Relaxed structures: Ag(111) on Al-ended Ti2AlC(0001) (211 MAX structure)

The metal film is strained to fit the substrate, and the learned potential PET-MAD placed it. DFT then relaxed the substrate's upper half and the film's two nearest planes, with the rest of the film rigid.

The substrate's slab alone (16 Al, 16 C and 32 Ti atoms), relaxed in r2SCAN+rVV10:
64
Lattice="1.5247 7.9226 0 -7.6235 2.6409 0 0 0 31.7894" pbc="T T F"
Ti -3.05 1.761 5.5
Ti 0 1.761 5.5
Ti -4.575 4.401 5.5
Ti -1.525 4.401 5.5
Ti -6.099 7.042 5.5
Ti -3.05 7.042 5.5
Ti 0 7.042 5.5
Ti -4.575 9.683 5.5
C -0.001 0 6.618
C -4.575 2.641 6.618
C -1.525 2.641 6.618
C -6.099 5.281 6.618
C -3.05 5.281 6.618
C -0.001 5.281 6.618
C -4.575 7.922 6.618
C -1.525 7.922 6.618
Ti -1.525 0.88 7.792
Ti -6.099 3.52 7.792
Ti -3.05 3.52 7.792
Ti -0.001 3.52 7.792
Ti -4.575 6.161 7.792
Ti -1.525 6.161 7.792
Ti -6.099 8.802 7.792
Ti -3.05 8.802 7.792
Al -3.049 1.761 10.059
Al 0 1.761 10.059
Al -4.574 4.401 10.059
Al -1.525 4.401 10.059
Al -6.099 7.042 10.059
Al -3.049 7.042 10.059
Al 0 7.042 10.059
Al -4.574 9.683 10.059
Ti -1.525 0.88 12.334
Ti -6.099 3.521 12.334
Ti -3.049 3.521 12.334
Ti 0 3.521 12.334
Ti -4.574 6.162 12.334
Ti -1.525 6.162 12.334
Ti -6.099 8.803 12.334
Ti -3.049 8.803 12.334
C 0 0 13.472
C -4.574 2.641 13.472
C -1.525 2.641 13.472
C -6.099 5.282 13.472
C -3.05 5.282 13.472
C 0 5.282 13.472
C -4.574 7.923 13.472
C -1.525 7.923 13.472
Ti -3.05 1.761 14.634
Ti -0.001 1.761 14.634
Ti -4.575 4.402 14.634
Ti -1.525 4.402 14.634
Ti -6.099 7.042 14.634
Ti -3.05 7.043 14.634
Ti -0.001 7.043 14.634
Ti -4.575 9.683 14.634
Al -1.525 0.88 16.864
Al -6.099 3.521 16.864
Al -3.05 3.521 16.864
Al 0 3.521 16.864
Al -4.574 6.162 16.864
Al -1.525 6.162 16.864
Al -6.099 8.803 16.864
Al -3.05 8.803 16.864

The strained film alone (36 Ag atoms), relaxed in r2SCAN+rVV10:
36
Lattice="1.5247 7.9226 0 -7.6235 2.6409 0 0 0 31.7894" pbc="T T F"
Ag 0.263 1.872 19.156
Ag -2.278 2.752 19.156
Ag -4.82 3.632 19.156
Ag -0.076 4.806 19.156
Ag -2.617 5.686 19.156
Ag -5.158 6.566 19.156
Ag -0.415 7.74 19.156
Ag -2.956 8.62 19.156
Ag -5.497 9.501 19.156
Ag -1.333 1.327 21.496
Ag -3.875 2.207 21.496
Ag -6.416 3.087 21.496
Ag -1.672 4.261 21.496
Ag -4.214 5.142 21.496
Ag -6.755 6.022 21.496
Ag 0.53 6.315 21.496
Ag -2.011 7.196 21.496
Ag -4.552 8.076 21.496
Ag -0.747 2.825 23.814
Ag -3.288 3.705 23.814
Ag -5.829 4.585 23.814
Ag -1.086 5.759 23.814
Ag -3.627 6.639 23.814
Ag -6.168 7.52 23.814
Ag 1.117 7.813 23.814
Ag -1.424 8.693 23.814
Ag -3.966 9.573 23.814
Ag 0.213 1.553 26.167
Ag -2.328 2.433 26.167
Ag -4.869 3.314 26.167
Ag -0.125 4.487 26.167
Ag -2.667 5.368 26.167
Ag -5.208 6.248 26.167
Ag -0.464 7.422 26.167
Ag -3.005 8.302 26.167
Ag -5.547 9.182 26.167
